Relaxed structures: Na2MnTeO6

In Na2MnTeO6, the spins of the Mn atoms were started parallel, alternating in sign from one plane of Mn to the next, or absent. Indices refer to the conventional cell of the ordered crystal (R3). The atoms, the lattice and the sizes of the moments relaxed in each state.

Na2MnTeO6 (R3), spins ferromagnetic, relaxed in PBEsol (GPAW):
{"group": "R3", "cell": {"a": 5.119, "c": 15.934}, "sites": [["Mn", "3a", 0, 0, 0.5248], ["Na", "3a", 0, 0, 0.0012], ["Na", "3a", 0, 0, 0.72], ["O", "9b", 0.0034, 0.617, 0.7941], ["O", "9b", 0.0564, 0.3441, 0.2636], ["Te", "3a", 0, 0, 0.1991]]}

Na2MnTeO6 (R3), spins alternating (0001) planes, relaxed in r2SCAN (VASP):
{"group": "R3", "cell": {"a": 5.107, "c": 15.791}, "sites": [["Mn", "3a", 0, 0, 0.4753], ["Na", "3a", 0, 0, 0.2811], ["Na", "3a", 0, 0, 0.9976], ["O", "9b", 0.01, 0.3878, 0.0695], ["O", "9b", 0.0521, 0.7144, 0.5395], ["Te", "3a", 0, 0, 0.8007]]}

Na2MnTeO6 (R3), spins alternating (0001) planes, relaxed in PBEsol (GPAW):
{"group": "R3", "cell": {"a": 5.119, "c": 15.934}, "sites": [["Mn", "3a", 0, 0, 0.5248], ["Na", "3a", 0, 0, 0.0012], ["Na", "3a", 0, 0, 0.72], ["O", "9b", 0.0034, 0.617, 0.7941], ["O", "9b", 0.0563, 0.3441, 0.2636], ["Te", "3a", 0, 0, 0.1991]]}

Na2MnTeO6 (started in R3), spins alternating (10-10) planes, relaxed in r2SCAN (VASP):
20
Lattice="-0.004 -5.1072 -0.0021 -5.2603 -0.0054 -2.9485 5.2629 0.0018 -5.9016" pbc="T T T"
Na -0.824 -2.566 -7.373
Mn 2.241 -2.554 -7.378
O 1.094 -4.091 -7.18
O 3.253 -3.549 -6.114
O 1.096 -1.614 -6.145
Na 5.227 -5.1 -5.901
Te 2.117 -0.001 -5.901
O -2.009 -3.52 -5.671
O -2.007 -0.999 -4.636
O 1.093 -4.51 -4.384
Te -3.146 -2.558 -4.426
Na -0.033 -2.55 -4.423
O 3.255 -0.597 -4.445
Mn 2.238 -5.106 -2.954
O -2.008 -3.154 -2.969
O -4.167 -1.96 -2.907
Na -0.823 -0.01 -2.947
O 1.095 -1.535 -2.754
O 1.093 -4.166 -1.721
O -2.008 -0.964 -1.245

Na2MnTeO6 (started in R3), spins alternating (10-10) planes, relaxed in PBEsol (GPAW):
20
Lattice="-0.0008 -5.1189 0 -5.3095 -0.0009 -2.955 5.3104 0.0008 -5.9116" pbc="T T T"
Na -0.85 -2.56 -7.389
Mn 2.259 -2.559 -7.39
O 1.111 -4.094 -7.187
O 1.113 -1.618 -6.161
O 3.279 -3.555 -6.133
Te 2.139 0 -5.912
Na 5.291 0 -5.912
O -2.03 -3.532 -5.676
O -2.031 -0.996 -4.654
O 1.111 -4.528 -4.385
Te -3.172 -2.56 -4.433
Na -0.019 -2.56 -4.434
O 3.281 -0.587 -4.447
O -2.029 -3.147 -2.969
Na -0.85 0 -2.955
Mn 2.259 0 -2.956
O -4.199 -1.969 -2.906
O 1.111 -1.535 -2.754
O 1.112 -4.178 -1.728
O -2.03 -0.972 -1.242

Na2MnTeO6 (started in R3), spins alternating (10-11) planes, relaxed in r2SCAN (VASP):
20
Lattice="5.1083 0.0009 -0.0004 -2.5531 5.4627 0.0066 -0.0002 2.3708 8.5232" pbc="T T T"
O 0.598 4.419 0.344
O -0.594 2.321 0.861
Na 2.556 1.194 1.202
O -1.537 4.854 1.911
Mn 0.001 3.698 2.028
O 1.592 2.784 2.522
O 0.939 5.132 2.909
Te 2.555 4.215 3.414
O 4.114 3.061 3.516
Na 2.553 1.224 4.258
O -1.957 5.604 4.605
O 1.96 3.507 5.122
Na 0.002 2.379 5.464
O 1.017 6.04 6.173
Mn 2.555 4.884 6.289
O -0.962 3.969 6.784
O -1.615 6.317 7.171
Te 0 5.4 7.676
O 1.559 4.246 7.778
Na -0.002 2.409 8.52

Na2MnTeO6 (started in R3), spins alternating (10-11) planes, relaxed in PBEsol (GPAW):
20
Lattice="5.119 -0.0013 0.0005 -2.5609 5.5124 -0.0011 0.0002 2.3805 8.5409" pbc="T T T"
O 0.59 4.454 0.344
O -0.588 2.348 0.866
Na 2.559 1.216 1.196
O -1.536 4.893 1.915
Mn -0.001 3.732 2.028
O 1.587 2.812 2.53
O 0.94 5.166 2.904
Te 2.559 4.245 3.419
O 4.122 3.086 3.513
Na 2.559 1.208 4.265
O -1.969 5.645 4.614
O 1.971 3.538 5.137
Na 0 2.407 5.466
O 1.024 6.082 6.185
Mn 2.559 4.922 6.299
O -0.972 4.002 6.8
O -1.619 6.357 7.174
Te -0.001 5.436 7.69
O 1.563 4.277 7.783
Na 0 2.399 8.535

Na2MnTeO6 (R3), no spin, relaxed in r2SCAN (VASP):
{"group": "R3", "cell": {"a": 5.114, "c": 15.723}, "sites": [["Mn", "3a", 0, 0, 0.4748], ["Na", "3a", 0, 0, 0.2802], ["Na", "3a", 0, 0, 0.9984], ["O", "9b", 0.0004, 0.6066, 0.2071], ["O", "9b", 0.0133, 0.3952, 0.0689], ["Te", "3a", 0, 0, 0.8004]]}

Na2MnTeO6 (R3), no spin, relaxed in PBEsol (GPAW):
{"group": "R3", "cell": {"a": 5.127, "c": 15.855}, "sites": [["Mn", "3a", 0, 0, 0.5252], ["Na", "3a", 0, 0, 0.0009], ["Na", "3a", 0, 0, 0.7208], ["O", "9b", 0.0611, 0.7251, 0.1267], ["O", "9b", 0.0621, 0.349, 0.2639], ["Te", "3a", 0, 0, 0.1995]]}
